Relaxed crystal structures

NaLiV2O6 (C2/c), relaxed in r2SCAN:
{"group": "C2/c", "cell": {"a": 10.183, "b": 9.025, "c": 5.791, "beta": 109.98}, "sites": [["Li", "4e", 0, 0.913, 0.25], ["Na", "4e", 0, 0.2862, 0.25], ["V", "8f", 0.2883, 0.0925, 0.245], ["O", "8f", 0.116, 0.0937, 0.1437], ["O", "8f", 0.3504, 0.2614, 0.2962], ["O", "8f", 0.3566, -0.001, 0.0366]]}

Li3CuV4O12 (C2), relaxed in r2SCAN:
{"group": "C2", "cell": {"a": 10.406, "b": 9.848, "c": 5.587, "beta": 115.97}, "sites": [["Li", "2a", 0, 0, 0], ["Li", "2a", 0, 0.351, 0], ["Li", "2b", 0, 0.9619, 0.5], ["Cu", "2b", 0, 0.2994, 0.5], ["V", "4c", 0.1961, 0.5656, 0.491], ["V", "4c", 0.1945, 0.7454, 0.9905], ["O", "4c", 0.1266, 0.2604, 0.8675], ["O", "4c", 0.1273, 1.0548, 0.3751], ["O", "4c", 0.1213, 0.416, 0.3674], ["O", "4c", 0.1187, 0.8927, 0.8659], ["O", "4c", 0.1436, 0.6194, 0.7384], ["O", "4c", 0.1418, 0.6903, 0.236]]}

Li3CuV4O12 (C2), relaxed in r2SCAN:
{"group": "C2", "cell": {"a": 10.271, "b": 8.232, "c": 5.879, "beta": 111.17}, "sites": [["Li", "2a", 0, 0.927, 0], ["Li", "2b", 0, 0.088, 0.5], ["Cu", "2a", 0, 0.2931, 0], ["Li", "2b", 0, 0.7264, 0.5], ["V", "4c", 0.2843, 0.1014, 0.0124], ["V", "4c", 0.2817, 0.911, 0.5088], ["O", "4c", 0.1104, 0.1228, 0.9157], ["O", "4c", 0.1092, 0.8975, 0.4103], ["O", "4c", 0.3532, 0.2809, 0.0263], ["O", "4c", 0.3421, 0.7284, 0.5049], ["O", "4c", 0.3515, 0.97, 0.8278], ["O", "4c", 0.3504, 0.0376, 0.3267]]}
